Relaxed crystal structures

Cs2HfI6 (Fm-3m), relaxed in HSE06:
{"group": "Fm-3m", "cell": {"a": 11.925}, "sites": [["Cs", "8c", 0.25, 0.25, 0.25], ["Hf", "4a", 0, 0, 0], ["I", "24e", 0.2389, 0, 0]]}

CsAuI3 (I4/mmm), relaxed in HSE06:
{"group": "I4/mmm", "cell": {"a": 8.453, "c": 12.491}, "sites": [["Cs", "4d", 0, 0.5, 0.25], ["Au", "2a", 0, 0, 0], ["Au", "2b", 0, 0, 0.5], ["I", "8h", 0.2223, 0.2223, 0], ["I", "4e", 0, 0, 0.2925]]}

HfI3 (P-62m), relaxed in HSE06:
{"group": "P-62m", "cell": {"a": 7.982, "c": 6.651}, "sites": [["Hf", "2e", 0, 0, 0.2284], ["I", "3f", 0.3025, 0, 0], ["I", "3g", 0.7111, 0, 0.5]]}

CsScI3 (P63/mmc), relaxed in HSE06:
{"group": "P6_3/mmc", "cell": {"a": 8.584, "c": 6.615}, "sites": [["Cs", "2c", "1/3", "2/3", 0.25], ["Sc", "2a", 0, 0, 0], ["I", "6h", 0.8347, 0.6694, 0.25]]}

HfI2 (Pmn21), relaxed in HSE06:
{"group": "Pmn2_1", "cell": {"a": 3.7, "b": 6.803, "c": 16.666}, "sites": [["Hf", "2a", 0, 0.6076, 0.4968], ["Hf", "2a", 0, 0.0292, 0.0031], ["I", "2a", 0, 0.8724, 0.6335], ["I", "2a", 0, 0.6314, 0.0958], ["I", "2a", 0, 0.2942, 0.8664], ["I", "2a", 0, 0.2098, 0.4041]]}

Cs2GeI6 (Fm-3m), relaxed in HSE06:
{"group": "Fm-3m", "cell": {"a": 11.778}, "sites": [["Cs", "8c", 0.25, 0.25, 0.25], ["Ge", "4a", 0, 0, 0], ["I", "24e", 0.2333, 0, 0]]}

HfZrI6 (P31m), relaxed in HSE06:
{"group": "P31m", "cell": {"a": 7.987, "c": 6.682}, "sites": [["Hf", "1a", 0, 0, 0.23], ["Zr", "1a", 0, 0, 0.7726], ["I", "3c", 0.3028, 0, 0.0045], ["I", "3c", 0.7102, 0, 0.4976]]}

CsLuI3 (P63/mmc), relaxed in HSE06:
{"group": "P6_3/mmc", "cell": {"a": 8.733, "c": 6.677}, "sites": [["Cs", "2c", "1/3", "2/3", 0.25], ["Lu", "2a", 0, 0, 0], ["I", "6h", 0.8308, 0.6616, 0.25]]}

HfI3 (C2/m), relaxed in HSE06:
{"group": "C2/m", "cell": {"a": 7.197, "b": 11.858, "c": 8.047, "beta": 104.45}, "sites": [["Hf", "4g", 0, 0.135, 0], ["I", "4i", 0.2293, 0, 0.2577], ["I", "8j", 0.2326, 0.3269, 0.2049]]}
